Relaxed crystal structures

IrTe6Cl3 (R-3c), relaxed in r2SCAN+D4:
{"group": "R-3c", "cell": {"a": 14.465, "c": 9.757}, "sites": [["Ir", "6a", 0, 0, 0.25], ["Te", "36f", 0.0786, 0.1755, 0.0948], ["Cl", "18e", 0.7324, 0, 0.25]]}

LuIr2Te4I3 (P-1), relaxed in r2SCAN+D4:
{"group": "P-1", "cell": {"a": 7.103, "b": 7.855, "c": 14.2, "alpha": 96.67, "beta": 78.04, "gamma": 117.7}, "sites": [["Ir", "2i", 0.285, -0.0145, -0.0037], ["Ir", "2i", 0.2835, 0.4845, -0.0033], ["Te", "2i", 0.0521, 0.1602, 0.098], ["Te", "2i", 0.0539, 0.6628, 0.0981], ["Te", "2i", 0.5429, 0.2132, 0.1148], ["Te", "2i", 0.5415, 0.7107, 0.1154], ["Lu", "2i", 0.3393, 0.6771, 0.5011], ["I", "2i", 0.382, -0.0097, 0.3828], ["I", "2i", 0.0666, 0.3675, 0.3726], ["I", "2i", 0.6993, 0.6286, 0.3756]]}

IrW2Te4I3 (P312), relaxed in r2SCAN+D4:
{"group": "P312", "cell": {"a": 7.015, "c": 14.098}, "sites": [["W", "1a", 0, 0, 0], ["W", "3j", 0.5005, 0.4995, 0], ["Te", "6l", 0.1675, 0.3334, 0.1282], ["Te", "2i", "2/3", "1/3", 0.1292], ["Ir", "1d", "1/3", "2/3", 0.5], ["Ir", "1f", "2/3", "1/3", 0.5], ["I", "6l", 0.3601, 0.0007, 0.3954]]}

IrAsTe2Cl (P21), relaxed in r2SCAN+D4:
{"group": "P2_1", "cell": {"a": 6.177, "b": 6.223, "c": 12.881, "beta": 100.58}, "sites": [["Ir", "2a", 0.0612, 0.4893, 0.1164], ["Ir", "2a", 0.5344, 0, 0.1189], ["As", "2a", 0.4013, 0.37, 0.0554], ["As", "2a", 0.1469, 0.8654, 0.0596], ["Te", "2a", 0.6911, 0.6142, 0.1776], ["Te", "2a", 0.9613, 0.1074, 0.1835], ["Te", "2a", 0.3083, 0.5413, 0.3019], ["Te", "2a", 0.5569, 0.1457, 0.3153], ["Cl", "2a", 0.06, 0.4686, 0.4227], ["Cl", "2a", 0.341, 0.9935, 0.4387]]}

LuIr3Te6 (R-3), relaxed in r2SCAN+D4:
{"group": "R-3", "cell": {"a": 7.056, "c": 17.966}, "sites": [["Ir", "3a", 0, 0, 0], ["Ir", "6c", 0, 0, 0.3377], ["Lu", "3b", 0, 0, 0.5], ["Te", "18f", 0.3304, 0.0125, 0.2604]]}

IrMo2Te4I3 (P312), relaxed in r2SCAN+D4:
{"group": "P312", "cell": {"a": 7.016, "c": 14.084}, "sites": [["Mo", "1a", 0, 0, 0], ["Mo", "3j", 0.5003, 0.4997, 0], ["Te", "6l", 0.1676, 0.3333, 0.128], ["Te", "2i", "2/3", "1/3", 0.1288], ["Ir", "1d", "1/3", "2/3", 0.5], ["Ir", "1f", "2/3", "1/3", 0.5], ["I", "6l", 0.3601, 0.0007, 0.3953]]}

BiPtTe5Br3 (Cc), relaxed in r2SCAN+D4:
{"group": "Cc", "cell": {"a": 10.847, "b": 14.936, "c": 10.022, "beta": 127.92}, "sites": [["Pt", "4a", 0, -0.0001, 0.25], ["Bi", "4a", -0.2755, -0.0166, -0.084], ["Te", "4a", 0.1389, -0.1254, 0.1862], ["Te", "4a", 0.108, 0.1301, 0.1619], ["Te", "4a", 0.2661, 0.011, 0.0887], ["Te", "4a", -0.1535, 0.1158, -0.1926], ["Te", "4a", -0.1046, -0.1389, -0.1709], ["Br", "4a", 0.0109, -0.2744, 0.239], ["Br", "4a", 0.3998, 0.1334, 0.5083], ["Br", "4a", -0.3968, 0.1366, -0.0283]]}

RhTe6Br3 (R-3c), relaxed in r2SCAN+D4:
{"group": "R-3c", "cell": {"a": 14.847, "c": 9.834}, "sites": [["Rh", "6a", 0, 0, 0.25], ["Te", "36f", 0.0743, 0.1709, 0.0941], ["Br", "18e", 0.7315, 0, 0.25]]}
